Relaxed structures: Fm-3m NbN(100) on Ia-3 Mg3P2(100)

16 cells of NbN(100) on 1 of Mg3P2(100), with [01-1] along [001]; the film is strained by −3.9% and −3.9% in the plane and +1.7% along its normal. The learned potential PET-MAD placed the film on the substrate, for up to three pairs of terminations. DFT then relaxed up to 6 Å on each side of the interface, with the rest of the substrate held and the rest of the film rigid, and the same atoms of each slab alone.

The strained slab of Fm-3m NbN(100) alone (96 N and 96 Nb atoms), relaxed in r2SCAN+rVV10:
192
Lattice="11.9685 0 0 0 11.9685 0 0 0 25.6" pbc="T T F"
N 1.475 1.69 6.828
N 4.467 1.69 6.827
N 7.46 1.69 6.828
N 10.452 1.69 6.829
N 1.475 4.682 6.827
N 4.468 4.682 6.826
N 7.46 4.682 6.828
N 10.452 4.682 6.829
N 1.475 7.674 6.827
N 4.467 7.674 6.826
N 7.46 7.674 6.827
N 10.452 7.674 6.828
N 1.475 10.666 6.827
N 4.468 10.666 6.827
N 7.46 10.666 6.829
N 10.452 10.667 6.829
Nb 2.972 0.194 7.205
Nb 5.963 0.194 7.205
Nb 8.956 0.194 7.206
Nb 11.948 0.194 7.206
Nb 2.971 3.186 7.205
Nb 5.963 3.187 7.205
Nb 8.956 3.186 7.206
Nb 11.948 3.187 7.206
Nb 2.972 6.179 7.204
Nb 5.963 6.178 7.205
Nb 8.956 6.179 7.206
Nb 11.948 6.178 7.205
Nb 2.971 9.17 7.204
Nb 5.964 9.17 7.205
Nb 8.956 9.17 7.206
Nb 11.948 9.17 7.206
Nb 1.474 1.689 9.166
Nb 4.468 1.691 9.166
Nb 7.459 1.689 9.166
Nb 10.453 1.691 9.167
Nb 1.476 4.683 9.165
Nb 4.467 4.682 9.165
Nb 7.461 4.683 9.166
Nb 10.451 4.681 9.167
Nb 1.475 7.674 9.166
Nb 4.468 7.675 9.165
Nb 7.459 7.674 9.166
Nb 10.453 7.676 9.166
Nb 1.476 10.667 9.166
Nb 4.467 10.666 9.166
Nb 7.461 10.668 9.167
Nb 10.451 10.666 9.167
N 2.972 0.196 9.406
N 5.963 0.193 9.407
N 8.957 0.196 9.408
N 11.947 0.193 9.407
N 2.971 3.185 9.405
N 5.965 3.187 9.406
N 8.954 3.185 9.408
N 11.949 3.188 9.407
N 2.972 6.179 9.405
N 5.963 6.178 9.406
N 8.957 6.18 9.407
N 11.947 6.178 9.406
N 2.971 9.17 9.405
N 5.964 9.172 9.406
N 8.955 9.17 9.408
N 11.949 9.172 9.407
N 1.474 1.688 11.456
N 4.469 1.693 11.454
N 7.457 1.688 11.455
N 10.455 1.693 11.456
N 1.478 4.685 11.454
N 4.465 4.68 11.454
N 7.462 4.685 11.456
N 10.449 4.68 11.457
N 1.474 7.672 11.455
N 4.47 7.676 11.454
N 7.457 7.672 11.454
N 10.455 7.676 11.456
N 1.478 10.669 11.455
N 4.465 10.664 11.454
N 7.462 10.669 11.457
N 10.449 10.664 11.457
Nb 2.974 0.196 11.798
Nb 5.96 0.192 11.798
Nb 8.958 0.197 11.798
Nb 11.946 0.192 11.798
Nb 2.969 3.185 11.798
Nb 5.965 3.188 11.798
Nb 8.953 3.184 11.798
Nb 11.951 3.189 11.798
Nb 2.974 6.18 11.798
Nb 5.961 6.176 11.798
Nb 8.957 6.181 11.798
Nb 11.947 6.176 11.798
Nb 2.97 9.168 11.798
Nb 5.965 9.172 11.798
Nb 8.953 9.167 11.798
Nb 11.951 9.173 11.798
N 2.971 0.193 13.915
N 5.963 0.193 13.915
N 8.956 0.193 13.915
N 11.948 0.193 13.915
Nb 1.475 1.69 13.914
Nb 4.467 1.69 13.914
Nb 7.46 1.69 13.914
Nb 10.452 1.69 13.914
N 2.971 3.185 13.915
N 5.963 3.185 13.915
N 8.956 3.185 13.915
N 11.948 3.185 13.915
Nb 1.475 4.682 13.914
Nb 4.467 4.682 13.914
Nb 7.46 4.682 13.914
Nb 10.452 4.682 13.914
N 2.971 6.177 13.915
N 5.963 6.177 13.915
N 8.956 6.177 13.915
N 11.948 6.177 13.915
Nb 1.475 7.674 13.914
Nb 4.467 7.674 13.914
Nb 7.46 7.674 13.914
Nb 10.452 7.674 13.914
N 2.971 9.169 13.915
N 5.963 9.169 13.915
N 8.956 9.169 13.915
N 11.948 9.169 13.915
Nb 1.475 10.666 13.914
Nb 4.467 10.666 13.914
Nb 7.46 10.666 13.914
Nb 10.452 10.666 13.914
N 1.476 1.688 16.104
N 4.468 1.688 16.104
N 7.461 1.688 16.104
N 10.453 1.688 16.104
N 1.476 4.68 16.104
N 4.468 4.68 16.104
N 7.461 4.68 16.104
N 10.453 4.68 16.104
N 1.476 7.672 16.104
N 4.468 7.672 16.104
N 7.461 7.672 16.104
N 10.453 7.672 16.104
N 1.476 10.665 16.104
N 4.468 10.665 16.104
N 7.461 10.665 16.104
N 10.453 10.665 16.104
Nb 2.972 0.193 16.36
Nb 5.964 0.193 16.36
Nb 8.956 0.193 16.36
Nb 11.948 0.193 16.36
Nb 2.972 3.185 16.36
Nb 5.964 3.185 16.36
Nb 8.956 3.185 16.36
Nb 11.948 3.185 16.36
Nb 2.972 6.177 16.36
Nb 5.964 6.177 16.36
Nb 8.956 6.177 16.36
Nb 11.948 6.177 16.36
Nb 2.972 9.169 16.36
Nb 5.964 9.169 16.36
Nb 8.956 9.169 16.36
Nb 11.948 9.169 16.36
Nb 1.482 1.681 18.293
Nb 4.474 1.681 18.293
Nb 7.466 1.681 18.293
Nb 10.459 1.681 18.293
Nb 1.482 4.674 18.293
Nb 4.474 4.674 18.293
Nb 7.466 4.674 18.293
Nb 10.459 4.674 18.293
Nb 1.482 7.666 18.293
Nb 4.474 7.666 18.293
Nb 7.466 7.666 18.293
Nb 10.459 7.666 18.293
Nb 1.482 10.658 18.293
Nb 4.474 10.658 18.293
Nb 7.466 10.658 18.293
Nb 10.459 10.658 18.293
N 2.978 0.187 18.613
N 5.971 0.187 18.613
N 8.963 0.187 18.613
N 11.955 0.187 18.613
N 2.978 3.179 18.613
N 5.971 3.179 18.613
N 8.963 3.179 18.613
N 11.955 3.179 18.613
N 2.978 6.171 18.613
N 5.971 6.171 18.613
N 8.963 6.171 18.613
N 11.955 6.171 18.613
N 2.978 9.163 18.613
N 5.971 9.163 18.613
N 8.963 9.163 18.613
N 11.955 9.163 18.613

The slab of Ia-3 Mg3P2(100) alone (96 Mg and 64 P atoms), relaxed in r2SCAN+rVV10:
160
Lattice="11.9685 0 0 0 11.9685 0 0 0 40.32" pbc="T T F"
Mg 1.485 1.611 7.102
Mg 4.47 10.342 7.099
P 2.983 11.966 7.977
P 0.35 3.331 8.118
P 5.632 8.647 8.128
P 8.976 5.99 8.484
Mg 10.392 4.217 9.371
Mg 7.565 7.767 9.367
Mg 4.261 1.356 9.729
Mg 1.698 4.597 9.716
Mg 4.291 7.371 9.723
Mg 1.712 10.609 9.729
Mg 0.852 1.823 10.163
Mg 7.656 4.766 10.19
Mg 10.297 7.209 10.191
Mg 5.124 10.152 10.17
P 5.912 0.278 11.168
P 2.979 2.977 11.154
P 9.076 2.985 11.173
P 0.076 5.738 11.199
P 5.911 6.229 11.204
P 3 8.988 11.153
P 8.88 8.987 11.174
P 0.073 11.697 11.17
Mg 10.562 1.402 12.441
Mg 4.61 4.517 12.448
Mg 1.372 7.45 12.449
Mg 7.386 10.569 12.44
Mg 7.442 1.782 12.641
Mg 10.511 10.192 12.644
Mg 10.22 4.593 12.718
Mg 7.734 7.379 12.72
Mg 4.261 1.326 12.789
Mg 1.722 10.645 12.789
Mg 1.426 4.266 12.872
Mg 4.558 7.702 12.873
P 8.976 0 13.891
P 2.992 5.984 13.891
P 5.702 2.992 14.173
P 11.686 2.992 14.173
P 0.283 8.976 14.173
P 6.267 8.976 14.173
P 2.992 0 14.456
P 8.976 5.984 14.456
Mg 1.438 1.75 15.534
Mg 7.422 4.234 15.534
Mg 10.531 7.735 15.534
Mg 4.546 10.218 15.534
Mg 10.218 1.361 15.611
Mg 4.234 4.624 15.611
Mg 1.75 7.345 15.611
Mg 7.735 10.608 15.611
Mg 4.624 1.438 15.924
Mg 10.608 4.546 15.924
Mg 7.345 7.422 15.924
Mg 1.361 10.531 15.924
P 0 0.283 17.166
P 2.992 2.992 17.166
P 8.976 2.992 17.166
P 5.984 5.702 17.166
P 0 6.267 17.166
P 2.992 8.976 17.166
P 8.976 8.976 17.166
P 5.984 11.686 17.166
Mg 7.345 1.438 18.407
Mg 1.361 4.546 18.407
Mg 4.624 7.422 18.407
Mg 10.608 10.531 18.407
Mg 1.75 1.361 18.72
Mg 7.735 4.624 18.72
Mg 10.218 7.345 18.72
Mg 4.234 10.608 18.72
Mg 10.531 1.75 18.797
Mg 4.546 4.234 18.797
Mg 1.438 7.735 18.797
Mg 7.422 10.218 18.797
P 8.976 0 19.875
P 2.992 5.984 19.875
P 0.283 2.992 20.158
P 6.267 2.992 20.158
P 5.702 8.976 20.158
P 11.686 8.976 20.158
P 2.992 0 20.44
P 8.976 5.984 20.44
Mg 4.546 1.75 21.518
Mg 10.531 4.234 21.518
Mg 7.422 7.735 21.518
Mg 1.438 10.218 21.518
Mg 7.735 1.361 21.596
Mg 1.75 4.624 21.596
Mg 4.234 7.345 21.596
Mg 10.218 10.608 21.596
Mg 1.361 1.438 21.908
Mg 7.345 4.546 21.908
Mg 10.608 7.422 21.908
Mg 4.624 10.531 21.908
P 5.984 0.283 23.15
P 2.992 2.992 23.15
P 8.976 2.992 23.15
P 0 5.702 23.15
P 5.984 6.267 23.15
P 2.992 8.976 23.15
P 8.976 8.976 23.15
P 0 11.686 23.15
Mg 10.608 1.438 24.392
Mg 4.624 4.546 24.392
Mg 1.361 7.422 24.392
Mg 7.345 10.531 24.392
Mg 4.234 1.361 24.704
Mg 10.218 4.624 24.704
Mg 7.735 7.345 24.704
Mg 1.75 10.608 24.704
Mg 7.422 1.75 24.781
Mg 1.438 4.234 24.781
Mg 4.546 7.735 24.781
Mg 10.531 10.218 24.781
P 8.976 0 25.859
P 2.992 5.984 25.859
P 5.702 2.992 26.142
P 11.686 2.992 26.142
P 0.283 8.976 26.142
P 6.267 8.976 26.142
P 2.992 0 26.425
P 8.976 5.984 26.425
Mg 10.242 1.324 27.535
Mg 7.407 4.267 27.456
Mg 10.546 7.7 27.455
Mg 7.711 10.645 27.536
Mg 4.225 4.592 27.603
Mg 1.758 7.375 27.604
Mg 1.46 1.784 27.666
Mg 4.524 10.185 27.667
Mg 4.587 1.399 27.884
Mg 10.599 4.52 27.864
Mg 7.353 7.448 27.863
Mg 1.399 10.571 27.881
P 6.051 5.747 29.13
P 11.9 6.221 29.131
P 11.899 0.281 29.157
P 3.088 2.981 29.165
P 8.964 2.99 29.178
P 2.894 8.988 29.165
P 8.989 8.977 29.177
P 6.055 11.686 29.159
Mg 1.695 4.777 30.148
Mg 4.288 7.193 30.148
Mg 6.882 1.777 30.202
Mg 11.081 10.182 30.189
Mg 10.256 1.374 30.593
Mg 7.645 4.577 30.621
Mg 10.305 7.39 30.623
Mg 7.697 10.591 30.595
Mg 4.433 4.226 30.953
Mg 1.552 7.744 30.956
P 2.993 5.984 31.885
P 6.33 3.284 32.22
P 11.621 8.686 32.219
P 8.973 0.003 32.315
Mg 7.515 1.617 33.28
Mg 10.458 10.375 33.268
